Relaxed structures: Fm-3m BaSe(100) on Fm-3m SrTe(100)

1 cell of BaSe(100) on 1 of SrTe(100), with [01-1] along [011]; the film is strained by +1.1% and +1.1% in the plane and −0.1% along its normal. The learned potential PET-MAD placed the film on the substrate, for up to three pairs of terminations. DFT then relaxed up to 6 Å on each side of the interface, with the rest of the substrate held and the rest of the film rigid, and the same atoms of each slab alone.

The interface (6 Ba, 6 Se, 6 Sr and 6 Te atoms), relaxed in r2SCAN+rVV10:
24
Lattice="4.723 0 0 0 4.723 0 0 0 50.4" pbc="T T F"
Te 0.004 0.004 6.994
Sr 2.368 2.364 7.12
Sr 0.007 0.004 10.336
Te 2.365 2.365 10.379
Te 0 0 13.686
Sr 2.361 2.361 13.686
Sr 0 0 17.026
Te 2.361 2.361 17.026
Sr 2.36 2.368 20.328
Te 4.722 0.006 20.371
Te 2.36 2.372 23.628
Sr 4.721 0.01 23.732
Se 4.721 0.013 26.948
Ba 2.362 2.375 27.021
Ba 4.72 0.013 30.265
Se 2.358 2.376 30.295
Se 4.72 0.014 33.571
Ba 2.358 2.376 33.571
Ba 4.72 0.014 36.872
Se 2.358 2.376 36.872
Se 4.72 0.02 40.175
Ba 2.362 2.381 40.182
Ba 4.722 0.018 43.397
Se 2.359 2.381 43.421

The strained slab of Fm-3m BaSe(100) alone (6 Ba and 6 Se atoms), relaxed in r2SCAN+rVV10:
12
Lattice="4.723 0 0 0 4.723 0 0 0 30.24" pbc="T T F"
Se 4.717 0.023 6.917
Ba 2.357 2.382 6.943
Ba 4.717 0.022 10.158
Se 2.355 2.384 10.165
Se 4.72 0.013 13.473
Ba 2.358 2.375 13.473
Ba 4.72 0.013 16.774
Se 2.358 2.375 16.774
Se 4.72 0.019 20.077
Ba 2.362 2.38 20.084
Ba 4.722 0.017 23.298
Se 2.359 2.38 23.323
